Relaxed point defects in Mg2AgGaSe4 (Pmn21)

Each is one defect in a periodic cell, named by the atoms that it adds and removes. Nearby atoms may have rearranged, and its site needn't be the most stable one. Unless it was free, the lattice is the bulk crystal's, which may come from another functional.

Se in place of one Ag atom (Ag5Ga6Mg12Se25, charge +3), relaxed in r2SCAN+rVV10:
48
Lattice="0 7.0758 -6.8007 8.4231 0 -6.8007 -8.4231 -7.0758 -6.8007" pbc="T T T"
Se 0.012 -1.044 -17.792
Ga -0.012 1.232 -17.022
Se -0.011 -5.863 -14.675
Se -0.007 1.326 -14.609
Se 6.142 4.702 -14.506
Se 2.252 -2.363 -14.419
Se -2.201 -2.319 -14.42
Se 4.19 1.062 -14.399
Se -4.213 1.042 -14.338
Mg -2.049 -4.732 -13.594
Ga -4.2 -1.252 -13.632
Ag 0.026 -1.132 -13.594
Mg 2.088 2.242 -13.577
Mg -2.113 2.19 -13.531
Se -4.204 -1.37 -11.231
Se 4.208 -1.265 -11.158
Se 4.245 5.769 -11.179
Se -1.993 -4.781 -11.026
Se 1.96 -4.748 -11.047
Se -2.022 2.261 -10.96
Se 1.955 2.309 -11.02
Se 6.378 2.372 -11.011
Se 0.008 -1.095 -10.909
Mg -2.102 -2.364 -10.267
Mg 2.102 -2.353 -10.251
Ga -0.015 1.186 -10.284
Mg -6.331 -2.255 -10.192
Ag -4.318 1.05 -10.248
Mg 2.172 4.712 -10.231
Mg 6.372 4.815 -10.159
Ag -4.207 -5.944 -10.148
Ag 4.169 1.166 -10.143
Se -0.001 1.292 -7.736
Se 2.212 4.739 -7.691
Se -2.273 -2.318 -7.567
Se 2.289 -2.281 -7.589
Se 4.263 1.099 -7.537
Se -0.007 -1.149 -6.852
Mg -6.327 -4.822 -6.809
Ag -0.041 5.843 -6.816
Ga -4.336 -1.147 -6.726
Ga 4.338 -1.118 -6.729
Mg -2.225 2.339 -6.731
Mg 2.229 2.38 -6.732
Se 0.01 -1.009 -4.316
Se 2.026 2.369 -4.206
Mg -2.143 -2.374 -3.469
Ga -0.01 1.464 -3.436

Se in place of one Ag atom (Ag5Ga6Mg12Se25, charge +1), relaxed in r2SCAN+rVV10:
48
Lattice="0 7.0758 -6.8007 8.4231 0 -6.8007 -8.4231 -7.0758 -6.8007" pbc="T T T"
Se 0.011 -1.036 -17.785
Ga -0.001 1.252 -17.033
Se -0.008 -5.766 -14.678
Se 0.004 1.338 -14.632
Se -2.208 -2.308 -14.471
Se 2.235 -2.334 -14.446
Se 4.217 1.072 -14.368
Se 6.169 4.777 -14.432
Se -4.205 1.052 -14.347
Mg -2.078 -4.711 -13.602
Ga -4.187 -1.239 -13.632
Ag 0.01 -1.125 -13.605
Mg -2.106 2.246 -13.566
Mg 2.112 2.295 -13.604
Se -4.196 -1.352 -11.225
Se 4.194 -1.277 -11.167
Se 4.217 5.8 -11.181
Se 1.971 -4.715 -11.055
Se 1.993 2.306 -11.062
Se 6.401 2.341 -11.083
Se -1.973 -4.721 -11.033
Se -0.008 -0.997 -10.959
Se -2.032 2.284 -11.022
Mg 2.04 -2.284 -10.25
Ag -4.208 -5.892 -10.172
Mg -6.329 -2.294 -10.221
Mg -2.056 -2.283 -10.236
Ag -4.289 1.082 -10.207
Ga -0.011 1.299 -10.172
Mg 2.179 4.668 -10.186
Mg 6.348 4.779 -10.229
Ag 4.2 1.172 -10.13
Se 0.007 1.333 -7.816
Se -2.333 -2.374 -7.603
Se 2.309 -2.328 -7.633
Se 2.237 4.774 -7.648
Se 4.236 1.122 -7.516
Mg -2.086 2.331 -6.854
Mg -6.308 -4.777 -6.821
Ga -4.297 -1.165 -6.754
Ga 4.268 -1.135 -6.759
Mg 2.086 2.352 -6.847
Ag 0.006 5.947 -6.821
Se -0.031 -1.853 -6.44
Se 1.998 2.35 -4.275
Se -0.013 -1.103 -4.081
Ga -0.012 1.372 -3.477
Mg -2.197 -2.413 -3.379

Se in place of one Ag atom (Ag5Ga6Mg12Se25, charge +2, atomic moments summing to 0.7 μB), relaxed in r2SCAN+rVV10:
48
Lattice="0 7.0758 -6.8007 8.4231 0 -6.8007 -8.4231 -7.0758 -6.8007" pbc="T T T"
Se 0.01 -1.033 -17.777
Ga -0.002 1.25 -17.023
Se -0.008 -5.812 -14.679
Se 0.006 1.368 -14.616
Se 6.204 4.737 -14.465
Se -2.194 -2.299 -14.446
Se 2.21 -2.337 -14.421
Se -4.221 1.036 -14.353
Se 4.216 1.058 -14.394
Mg -2.054 -4.709 -13.596
Ga -4.199 -1.257 -13.639
Ag 0.003 -1.079 -13.574
Mg -2.127 2.202 -13.552
Mg 2.131 2.283 -13.604
Se -4.21 -1.374 -11.235
Se 4.197 -1.248 -11.156
Se 4.231 5.793 -11.192
Se 1.973 -4.736 -11.055
Se 1.95 2.32 -11.054
Se 6.383 2.366 -11.054
Se -1.977 -4.744 -11.028
Se -2.021 2.271 -10.994
Se -0.003 -1.059 -10.921
Mg 2.08 -2.324 -10.251
Ag -4.207 -5.909 -10.174
Mg -6.337 -2.275 -10.195
Mg -2.09 -2.322 -10.24
Ag -4.3 1.051 -10.238
Ga -0.015 1.225 -10.213
Mg 2.174 4.701 -10.219
Mg 6.352 4.806 -10.195
Ag 4.162 1.205 -10.138
Se 0.016 1.297 -7.782
Se 2.226 4.74 -7.68
Se -2.346 -2.364 -7.577
Se 2.34 -2.308 -7.626
Se 4.273 1.105 -7.529
Mg -6.318 -4.794 -6.819
Ga 4.329 -1.142 -6.762
Mg -2.14 2.319 -6.802
Mg 2.169 2.341 -6.798
Ag 0.017 5.908 -6.8
Ga -4.338 -1.158 -6.735
Se -0.039 -1.578 -6.605
Se -0.019 -1.051 -4.189
Se 2.005 2.361 -4.247
Ga -0.021 1.434 -3.457
Mg -2.188 -2.399 -3.415

Se in place of one Mg atom (Ag6Ga6Mg11Se25, charge +2), relaxed in r2SCAN+rVV10:
48
Lattice="0 7.0758 -6.8007 8.4231 0 -6.8007 -8.4231 -7.0758 -6.8007" pbc="T T T"
Se 0.004 -1.081 -17.743
Ga -0.069 1.18 -17.002
Se 0.026 -5.794 -14.612
Se 0.043 1.297 -14.612
Se -2.272 -2.305 -14.452
Se -4.181 1.008 -14.455
Se 2.161 -2.255 -14.377
Se 6.198 4.719 -14.422
Se 4.206 1.022 -14.34
Mg -2.138 -4.706 -13.559
Ga -4.28 -1.324 -13.584
Mg -2.069 2.328 -13.587
Mg 2.14 2.316 -13.553
Ag -0.116 -1.102 -13.538
Se -4.231 -1.309 -11.192
Se 4.24 -1.347 -11.166
Se 4.218 5.711 -11.209
Se -1.981 -4.736 -11.008
Se 2.005 -4.745 -10.976
Se -1.989 2.311 -11.042
Se 1.968 2.312 -11.015
Se 6.44 2.295 -10.987
Se -0.008 -1.058 -10.933
Ag -4.222 -5.99 -10.289
Mg -6.337 -2.361 -10.245
Mg -2.1 -2.293 -10.191
Mg 2.097 -2.218 -10.153
Ag -4.179 1.125 -10.151
Ag 4.165 1.117 -10.184
Ga -0.015 1.237 -10.196
Mg 2.106 4.731 -10.2
Mg 6.322 4.734 -10.216
Se -0.014 1.296 -7.798
Se 2.245 -2.352 -7.616
Se -2.23 -2.348 -7.635
Se 2.18 4.722 -7.63
Se 4.273 1.036 -7.549
Mg 2.138 2.267 -6.862
Se -6.286 -4.706 -6.774
Ga 4.23 -1.251 -6.81
Ag 0.02 -1.149 -6.784
Mg -2.107 2.299 -6.768
Ag -0.036 5.917 -6.779
Ga -4.125 -1.233 -6.733
Se 2.012 2.318 -4.278
Se 0.017 -1.081 -4.137
Ga 0.037 1.219 -3.528
Mg -2.068 -2.347 -3.372

Se in place of one Mg atom (Ag6Ga6Mg11Se25, charge -2), loosely relaxed in r2SCAN+rVV10:
48
Lattice="0 7.0758 -6.8007 8.4231 0 -6.8007 -8.4231 -7.0758 -6.8007" pbc="T T T"
Se 0.067 -1.158 -17.512
Ga 0.02 1.219 -16.887
Se -3.797 0.562 -14.741
Se 0.174 -5.711 -14.542
Se -0.157 1.499 -14.495
Se 6.286 4.826 -14.466
Se -2.28 -2.545 -14.332
Se 4.258 1.287 -14.312
Se 2.154 -1.868 -14.234
Ag -0.31 -0.979 -13.55
Mg 2.051 2.375 -13.634
Mg -1.983 -4.96 -13.531
Ga -4.277 -1.407 -13.515
Se 4.215 5.49 -11.298
Se 1.815 -4.839 -11.24
Se 4.245 -1.279 -11.176
Se -4.286 -1.337 -11.105
Se -2.114 2.276 -11.112
Se 1.905 2.308 -11.058
Se -2.035 -4.839 -10.964
Se 6.419 2.279 -10.971
Se -0.053 -1.097 -10.913
Ag -4.352 -6.113 -10.555
Mg 2.091 -2.469 -10.424
Ga -0.111 1.221 -10.285
Mg -2.161 -2.381 -10.177
Ag -4.463 1.245 -10.167
Ag 4.13 1.166 -10.123
Mg 2.083 4.702 -10.124
Mg 6.35 4.71 -10.086
Mg -6.196 -2.58 -9.87
Se -0.054 1.394 -7.87
Se 2.23 -2.319 -7.797
Se -5.022 -4.315 -7.573
Se -2.119 -2.022 -7.624
Se 2.122 4.679 -7.561
Se 4.223 1.015 -7.479
Mg -2.481 -4.497 -6.915
Ga 4.21 -1.328 -6.899
Ga -4.154 -1.024 -6.794
Ag 0.176 -1.006 -6.753
Mg 2.086 2.252 -6.812
Mg -2.062 2.448 -6.723
Ag -0.023 6.12 -6.532
Se 1.857 2.257 -4.285
Se 0.015 -1.119 -4.128
Mg -2.095 -2.392 -3.439
Ga -0.064 1.149 -3.257

Se in place of one Mg atom (Ag6Ga6Mg11Se25, charge +1, atomic moments summing to 0.7 μB), relaxed in r2SCAN+rVV10:
48
Lattice="0 7.0758 -6.8007 8.4231 0 -6.8007 -8.4231 -7.0758 -6.8007" pbc="T T T"
Se -0.013 -1.091 -17.76
Ga -0.086 1.171 -17.005
Se 0.092 -5.773 -14.601
Se 0.025 1.318 -14.609
Se -2.269 -2.359 -14.453
Se -4.122 0.938 -14.473
Se 2.134 -2.185 -14.414
Se 6.187 4.734 -14.445
Se 4.237 1.077 -14.326
Mg -2.061 -4.787 -13.627
Ga -4.275 -1.354 -13.607
Mg -2.101 2.307 -13.6
Mg 2.135 2.326 -13.58
Ag -0.172 -1.076 -13.533
Se 4.21 -1.354 -11.203
Se -4.245 -1.326 -11.207
Se 4.211 5.699 -11.203
Se -1.992 -4.757 -11.054
Se -1.991 2.315 -11.049
Se 1.97 2.301 -11.032
Se 6.436 2.285 -11.005
Se 1.99 -4.755 -10.868
Se -0.021 -1.069 -10.923
Ag -4.246 -5.975 -10.313
Mg -6.353 -2.375 -10.238
Mg -2.121 -2.327 -10.214
Ag 4.179 1.101 -10.184
Ga -0.018 1.234 -10.209
Mg 2.083 4.724 -10.205
Mg 6.321 4.714 -10.212
Mg 2.092 -2.234 -10.135
Ag -4.16 1.095 -10.144
Se -0.009 1.291 -7.811
Se -2.288 -2.36 -7.656
Se 2.213 -2.323 -7.592
Se 2.17 4.695 -7.636
Se 4.259 1.031 -7.545
Ga 4.219 -1.251 -6.802
Ga -4.197 -1.201 -6.791
Ag -0.062 -1.16 -6.789
Mg -2.078 2.324 -6.769
Mg 2.132 2.259 -6.837
Ag -0.048 5.968 -6.817
Se -5.829 -4.504 -6.53
Se 1.972 2.307 -4.274
Se 0.001 -1.075 -4.148
Mg -2.088 -2.332 -3.403
Ga 0.01 1.213 -3.409

Se in place of one Mg atom (Ag6Ga6Mg11Se25, charge -1, atomic moments summing to 0.7 μB), relaxed in r2SCAN+rVV10:
48
Lattice="0 7.0758 -6.8007 8.4231 0 -6.8007 -8.4231 -7.0758 -6.8007" pbc="T T T"
Se -0.015 -1.097 -17.636
Ga 0.011 1.239 -16.927
Se -3.907 0.628 -14.67
Se -0.1 1.442 -14.521
Se 6.289 4.825 -14.453
Se -2.267 -2.519 -14.366
Se 2.095 -1.87 -14.331
Se 4.273 1.238 -14.306
Mg -1.914 -4.931 -13.559
Mg -2.357 2.365 -13.579
Mg 2.082 2.354 -13.595
Ga -4.259 -1.44 -13.517
Ag -0.322 -0.991 -13.499
Se 4.201 5.528 -11.284
Se 1.845 -4.814 -11.217
Se 4.206 -1.292 -11.166
Se -4.265 -1.312 -11.125
Se -2.019 -4.817 -10.999
Se -2.091 2.283 -11.012
Se 1.908 2.297 -11.026
Se 6.451 2.279 -10.969
Se -0.052 -1.102 -10.88
Ag -4.298 -6.097 -10.507
Mg 2.078 -2.463 -10.33
Mg -2.159 -2.386 -10.193
Ag -4.458 1.234 -10.153
Ga -0.087 1.207 -10.216
Mg -6.331 -2.393 -10.052
Ag 4.149 1.165 -10.13
Mg 2.071 4.71 -10.147
Mg 6.327 4.71 -10.125
Se -8.118 -5.619 -7.784
Se -0.031 1.296 -7.803
Se 2.228 -2.332 -7.734
Se -2.287 -2.246 -7.618
Se 2.135 4.684 -7.581
Se -5.19 -4.262 -7.492
Se 4.285 1.027 -7.491
Ga 4.221 -1.303 -6.883
Ag 0.018 -1.17 -6.785
Ga -4.215 -1.048 -6.762
Mg 2.126 2.246 -6.832
Mg -2.04 2.431 -6.726
Ag -0.001 6.187 -6.676
Se 1.948 2.323 -4.294
Se 0.014 -1.084 -4.135
Mg -2.097 -2.345 -3.427
Ga 0.025 1.206 -3.325

Se in place of one Ga atom (Ag6Ga5Mg12Se25, charge +1), relaxed in r2SCAN+rVV10:
48
Lattice="0 7.0758 -6.8007 8.4231 0 -6.8007 -8.4231 -7.0758 -6.8007" pbc="T T T"
Se -0.004 -1.189 -17.852
Se -0.046 1.284 -17.026
Se -0.002 -5.759 -14.585
Se -0.003 1.287 -14.495
Se -2.214 -2.315 -14.442
Se 2.243 -2.316 -14.427
Se 6.18 4.73 -14.429
Se 4.241 1.049 -14.348
Se -4.195 1.052 -14.346
Mg -2.138 -4.753 -13.657
Ga -4.205 -1.243 -13.625
Mg 2.188 2.345 -13.589
Mg -2.162 2.366 -13.566
Ag 0.01 -1.193 -13.54
Se -4.207 -1.309 -11.222
Se 4.243 -1.34 -11.21
Se 4.209 5.744 -11.206
Se -2.202 -4.7 -11.04
Se 2.15 -4.717 -11.041
Se 2 2.328 -11.043
Se 6.422 2.294 -11.024
Se -1.932 2.361 -11.022
Se 0.017 -1.048 -10.934
Ag -4.363 -5.984 -10.173
Mg -6.286 -2.318 -10.177
Mg 2.127 -2.265 -10.18
Mg -2.101 -2.24 -10.18
Ag -4.086 1.106 -10.173
Ag 4.194 1.106 -10.186
Ga 0.028 1.256 -10.2
Mg 2.097 4.75 -10.202
Mg 6.287 4.707 -10.2
Se 0.009 1.32 -7.805
Se -2.212 -2.313 -7.635
Se 2.224 -2.326 -7.628
Se 2.254 4.73 -7.642
Se 4.21 1.038 -7.548
Ag 0.006 5.894 -6.878
Mg -6.291 -4.752 -6.844
Ga -4.192 -1.235 -6.804
Ga 4.213 -1.246 -6.807
Ag 0.009 -1.12 -6.762
Mg -2.095 2.311 -6.79
Mg 2.125 2.308 -6.809
Se 1.94 2.372 -4.246
Se 0.022 -1.041 -4.13
Mg -2.065 -2.292 -3.379
Ga -0.012 1.243 -3.397

Ag in place of one Se atom (Ag7Ga6Mg12Se23, charge +1), relaxed in r2SCAN+rVV10:
48
Lattice="0 7.0758 -6.8007 8.4231 0 -6.8007 -8.4231 -7.0758 -6.8007" pbc="T T T"
Se 0.015 -1.04 -17.617
Ga -0.022 1.287 -16.94
Se 0.001 -5.77 -14.557
Ag 0.056 -1.25 -14.459
Se -0.013 1.366 -14.512
Se -2.268 -2.391 -14.403
Se -4.204 1.045 -14.356
Se 6.201 4.728 -14.373
Se 4.212 1.066 -14.341
Ga -4.214 -1.223 -13.575
Mg -2.168 2.363 -13.564
Mg 2.152 2.356 -13.558
Mg -2.111 -4.813 -13.54
Ag -0.01 -0.938 -11.707
Se 4.203 -1.385 -11.192
Se -4.159 -1.232 -11.168
Se 4.192 5.732 -11.176
Se -1.992 -4.695 -10.968
Se 1.909 -4.64 -10.992
Se -1.988 2.294 -11.012
Se 2.007 2.298 -11.004
Se 6.453 2.284 -11.012
Ag -4.234 -5.955 -10.211
Mg -6.256 -2.35 -10.228
Mg -2.062 -2.258 -10.164
Mg 2.028 -2.209 -10.174
Ga 0.01 1.137 -10.245
Ag 4.222 1.077 -10.177
Ag -4.288 1.252 -10.191
Mg 6.302 4.71 -10.202
Mg 2.092 4.728 -10.118
Se -0.001 1.275 -7.843
Se -6.082 -2.412 -7.643
Se -2.171 -2.283 -7.613
Se 2.209 -2.308 -7.63
Se 4.233 1.03 -7.527
Se 2.23 4.732 -7.548
Mg -6.303 -4.817 -6.751
Ga 4.211 -1.253 -6.785
Ga -4.163 -1.205 -6.791
Mg -2.095 2.286 -6.783
Mg 2.119 2.266 -6.804
Ag 0.037 -1.094 -6.668
Ag -0.008 5.932 -6.694
Se 1.967 2.312 -4.238
Se 0.004 -1.086 -4.06
Ga 0.006 1.215 -3.365
Mg -2.091 -2.351 -3.329

Ag in place of one Se atom (Ag7Ga6Mg12Se23, charge +3), loosely relaxed in r2SCAN+rVV10:
48
Lattice="0 7.0758 -6.8007 8.4231 0 -6.8007 -8.4231 -7.0758 -6.8007" pbc="T T T"
Se -0.174 -1.099 -17.838
Ga -0.677 0.929 -16.802
Ag 3.992 3.486 -16.089
Se -0.064 -5.899 -14.643
Se -0.118 1.246 -14.561
Se 6.104 4.643 -14.471
Se -2.291 -2.435 -14.428
Se 2.065 -2.302 -14.428
Se -4.165 0.953 -14.351
Se 4.163 0.996 -14.282
Mg -2.195 -4.885 -13.746
Ga -4.259 -1.331 -13.623
Mg 2.036 2.22 -13.587
Mg -2.207 2.321 -13.561
Ag -0.166 -1.216 -13.487
Se -1.963 -4.628 -11.177
Se 4.028 -1.553 -11.187
Se -4.278 -1.327 -11.213
Se 6.45 2.221 -11.097
Se 4.182 5.732 -11.107
Se 2.006 2.202 -11.024
Se -2.028 2.529 -11.014
Se -0.052 -1 -10.893
Ga -0.131 1.315 -10.27
Ag -4.032 -5.948 -10.194
Mg -2.146 -2.261 -10.159
Mg -6.434 -2.157 -10.178
Ag 4.352 0.939 -10.248
Mg 6.246 4.595 -10.174
Mg 2.095 4.63 -10.134
Ag -3.75 0.872 -10.027
Mg 2.111 -0.703 -9.574
Mg -6.233 -4.797 -7.957
Se 0.07 1.258 -7.844
Se -2.338 -2.371 -7.63
Se 2.206 -2.422 -7.633
Se 4.089 0.886 -7.59
Se 2.188 4.637 -7.577
Ag -0.122 -1.187 -6.856
Ag -0.054 5.805 -6.884
Ga -4.332 -1.344 -6.814
Mg -2.079 2.199 -6.843
Ga 4.181 -1.357 -6.671
Mg 2.123 2.27 -6.65
Se 0.117 -1.088 -4.247
Se 2.019 2.375 -4.043
Mg -2.055 -2.031 -3.43
Ga -0.007 1.158 -3.437

Ag in place of one Se atom (Ag7Ga6Mg12Se23, charge -1), relaxed in r2SCAN+rVV10:
48
Lattice="0 7.0758 -6.8007 8.4231 0 -6.8007 -8.4231 -7.0758 -6.8007" pbc="T T T"
Se 0.01 -1.156 -18.121
Ga 0.049 1.173 -17.126
Se 0.041 -5.681 -14.698
Ag -0.013 0.997 -14.698
Se 2.133 -2.168 -14.558
Se -2.1 -2.181 -14.506
Se 6.119 4.747 -14.474
Se -4.001 1.154 -14.374
Se 4.059 1.071 -14.248
Mg -2.125 -4.671 -13.776
Ga -4.099 -1.125 -13.627
Mg -1.833 2.247 -13.321
Mg 1.82 2.189 -13.311
Ag 0.024 -1.237 -13.179
Se -1.962 -4.703 -11.278
Se 2.012 -4.693 -11.322
Se 4.164 -1.369 -11.228
Se -4.158 -1.251 -11.214
Se 4.219 5.762 -11.201
Se 6.407 2.341 -11.037
Se -2.042 2.299 -10.785
Se 1.982 2.344 -10.782
Se 0.017 -1.083 -10.615
Mg -6.361 -2.25 -10.365
Mg 6.416 4.821 -10.3
Ag -4.051 -5.898 -10.229
Mg -2.132 -2.428 -10.189
Ag 4.248 1.038 -10.191
Mg 2.1 4.821 -10.176
Mg 2.124 -2.469 -10.136
Ag -4.433 1.184 -10.095
Ga -0.024 1.26 -10.014
Se -2.294 -2.456 -7.602
Se 4.188 1.033 -7.563
Se -0.04 1.328 -7.613
Se 2.374 4.787 -7.642
Se 2.203 -2.485 -7.548
Ag 0.015 5.931 -7.134
Mg -6.185 -4.649 -7.028
Ga -4.253 -1.255 -6.843
Ga 4.154 -1.26 -6.802
Ag -0.048 -1.241 -6.835
Mg -2.231 2.337 -6.804
Mg 2.144 2.37 -6.791
Se -0.009 -1.038 -4.157
Se 2.059 2.326 -4.232
Ga 0.013 1.292 -3.486
Mg -2.121 -2.283 -3.414

Ag in place of one Se atom (Ag7Ga6Mg12Se23, charge -3), loosely relaxed in r2SCAN+rVV10:
48
Lattice="0 7.0758 -6.8007 8.4231 0 -6.8007 -8.4231 -7.0758 -6.8007" pbc="T T T"
Se -0.012 -0.851 -17.987
Ga 0.21 1.518 -17.084
Ag -0.017 2.428 -14.824
Se 0.015 -5.803 -14.665
Se 1.383 -2.126 -14.686
Se -2.127 -2.084 -14.421
Se -4.217 1.109 -14.394
Se 6.208 4.59 -14.379
Se 4.199 0.624 -14.215
Mg -2.104 -4.625 -13.838
Ag -0.117 -0.081 -13.667
Ga -4.22 -1.187 -13.62
Mg 2.062 1.729 -13.357
Mg -2.061 1.986 -13.251
Se -1.977 -4.709 -11.356
Se 2.236 -4.64 -11.417
Se -4.201 -1.328 -11.192
Se 4.238 5.739 -11.15
Se 4.176 -1.28 -11.006
Se 6.472 2.44 -11.025
Se 0.063 -1.07 -10.936
Se 1.984 2.309 -10.836
Se -2.032 2.274 -10.722
Mg -6.476 -2.186 -10.312
Ag -4.043 -5.873 -10.244
Mg -2.019 -2.443 -10.241
Mg 2.079 4.774 -10.216
Mg 6.495 4.928 -10.19
Mg 2.122 -2.454 -10.087
Ga 0 1.157 -10.06
Ag 4.31 1.162 -10.13
Ag -4.43 1.107 -9.977
Se -1.857 -2.756 -7.717
Se 2.274 4.681 -7.656
Se -0.01 1.182 -7.634
Se 2.359 -2.71 -7.498
Se 4.218 0.964 -7.496
Mg -6.295 -4.415 -7.121
Ag 0.007 5.86 -6.965
Ga -4.421 -2.031 -6.766
Ag 0.168 -1.364 -6.818
Ga 4.24 -1.372 -6.769
Mg -2.272 2.111 -6.805
Mg 2.135 2.265 -6.785
Se -0.033 -1.057 -4.151
Se 2.02 2.359 -4.229
Ga 0.008 1.268 -3.444
Mg -2.163 -2.296 -3.333

Ag in place of one Se atom (Ag7Ga6Mg12Se23, charge +4, atomic moments summing to 0.7 μB), loosely relaxed in r2SCAN+rVV10:
48
Lattice="0 7.0758 -6.8007 8.4231 0 -6.8007 -8.4231 -7.0758 -6.8007" pbc="T T T"
Se -0.162 -1.099 -17.84
Ga -0.705 0.927 -16.812
Ag 4.104 3.502 -16.076
Se -0.161 1.274 -14.565
Se 6.114 4.69 -14.482
Se -2.249 -2.429 -14.426
Se 2.054 -2.345 -14.403
Se -4.179 0.927 -14.338
Se 4.146 0.986 -14.288
Mg -2.217 -4.887 -13.75
Ga -4.226 -1.354 -13.606
Mg 2.009 2.188 -13.585
Ag -0.133 -1.164 -13.504
Mg -2.256 2.316 -13.52
Se -1.976 -4.629 -11.191
Se 4.029 -1.528 -11.186
Se -4.268 -1.353 -11.203
Se 6.438 2.222 -11.108
Se 4.202 5.749 -11.094
Se 1.97 2.212 -11.028
Se -2.066 2.569 -10.96
Se -0.078 -0.974 -10.905
Ag 4.315 0.973 -10.276
Ag -4.025 -5.934 -10.167
Mg -6.431 -2.152 -10.155
Ga -0.156 1.329 -10.243
Mg 6.264 4.596 -10.174
Mg -2.138 -2.28 -10.149
Mg 2.128 4.626 -10.128
Ag -3.787 0.856 -10.04
Mg 2.093 -0.705 -9.605
Mg -6.263 -4.853 -7.947
Se 8.305 1.105 -7.879
Se 0.054 1.238 -7.823
Se 2.28 -2.445 -7.672
Se -2.341 -2.387 -7.618
Se 4.066 0.903 -7.613
Se 2.216 4.61 -7.575
Ag -0.099 -1.221 -6.876
Ag 0 5.773 -6.88
Ga -4.343 -1.352 -6.815
Mg -2.096 2.204 -6.846
Ga 4.194 -1.301 -6.646
Mg 2.108 2.255 -6.624
Se 0.172 -1.085 -4.285
Se 2.025 2.379 -4.018
Mg -2.025 -1.953 -3.468
Ga -0.007 1.165 -3.48

Ag in place of one Mg atom (Ag7Ga6Mg11Se24, charge -1), relaxed in r2SCAN+rVV10:
48
Lattice="0 7.0758 -6.8007 8.4231 0 -6.8007 -8.4231 -7.0758 -6.8007" pbc="T T T"
Se 0.005 -1.05 -17.743
Ga 0.027 1.255 -16.991
Se -0.031 -5.802 -14.636
Se -0.025 1.354 -14.582
Se 2.214 -2.246 -14.462
Se 6.194 4.755 -14.462
Se -2.201 -2.353 -14.44
Se -4.18 1.021 -14.375
Se 4.249 1.084 -14.317
Mg -2.079 -4.779 -13.616
Ga -4.176 -1.226 -13.642
Ag 0.001 -1.112 -13.58
Mg -2.162 2.312 -13.604
Mg 2.122 2.318 -13.632
Se -4.198 -1.348 -11.228
Se 4.209 -1.325 -11.217
Se 4.221 5.734 -11.214
Se 1.978 2.336 -11.057
Se -1.968 -4.763 -11.045
Se -1.995 2.317 -11.029
Se 6.43 2.332 -11.047
Se 2.003 -4.75 -10.943
Se 0.003 -1.056 -10.928
Ag -4.216 -5.946 -10.193
Mg -6.321 -2.317 -10.196
Mg -2.096 -2.339 -10.206
Mg 2.099 -2.338 -10.199
Ag -4.231 1.091 -10.161
Ag 4.196 1.126 -10.184
Ga -0.004 1.246 -10.225
Mg 2.094 4.759 -10.2
Mg 6.347 4.758 -10.196
Se 0.007 1.337 -7.817
Se -2.243 -2.326 -7.641
Se 2.23 -2.316 -7.626
Se 2.254 4.728 -7.643
Se 4.218 1.055 -7.539
Ag -6.309 -4.721 -6.76
Ga -4.239 -1.232 -6.837
Ga 4.22 -1.241 -6.816
Ag -0.016 -1.13 -6.804
Mg -2.094 2.346 -6.801
Mg 2.126 2.321 -6.792
Ag 0.019 5.93 -6.789
Se 0.002 -1.066 -4.165
Se 1.966 2.327 -4.242
Mg -2.099 -2.32 -3.425
Ga -0.022 1.232 -3.394

Ag in place of one Ga atom (Ag7Ga5Mg12Se24, charge -2), relaxed in r2SCAN+rVV10:
48
Lattice="0 7.0758 -6.8007 8.4231 0 -6.8007 -8.4231 -7.0758 -6.8007" pbc="T T T"
Se 0.023 -1.252 -17.821
Ag -0.014 1.237 -17.011
Se -0.003 -5.742 -14.605
Se -2.208 -2.304 -14.477
Se 2.24 -2.314 -14.49
Se 6.174 4.75 -14.472
Se -4.185 1.055 -14.368
Se -0.003 1.323 -14.398
Se 4.218 1.074 -14.32
Mg -2.126 -4.705 -13.577
Ga -4.168 -1.221 -13.604
Mg -2.085 2.307 -13.557
Mg 2.08 2.304 -13.563
Ag 0.026 -1.128 -13.516
Se -4.228 -1.258 -11.203
Se 4.233 -1.274 -11.217
Se 4.234 5.695 -11.214
Se -2.162 -4.658 -11.114
Se 2.127 -4.635 -11.128
Se -1.975 2.335 -10.98
Se 6.41 2.275 -11.047
Se 2 2.353 -10.988
Se 0.008 -1.067 -10.855
Mg -6.341 -2.36 -10.268
Ag -4.191 -5.985 -10.202
Mg -2.141 -2.352 -10.233
Mg 2.138 -2.351 -10.221
Ag 4.19 1.132 -10.153
Ag -4.257 1.187 -10.165
Ga 0.009 1.243 -10.216
Mg 6.397 4.729 -10.24
Mg 2.11 4.773 -10.185
Se 0.008 1.338 -7.791
Se -2.242 -2.328 -7.638
Se 2.23 -2.334 -7.626
Se 2.28 4.736 -7.64
Se 4.22 1.043 -7.539
Mg -6.264 -4.724 -6.793
Ga -4.219 -1.238 -6.829
Ga 4.202 -1.25 -6.81
Ag -0.013 -1.141 -6.783
Mg -2.112 2.334 -6.807
Mg 2.135 2.322 -6.792
Ag 0.011 5.913 -6.799
Se 1.992 2.254 -4.242
Se 0.005 -1.063 -4.127
Mg -2.108 -2.314 -3.422
Ga -0.016 1.251 -3.399
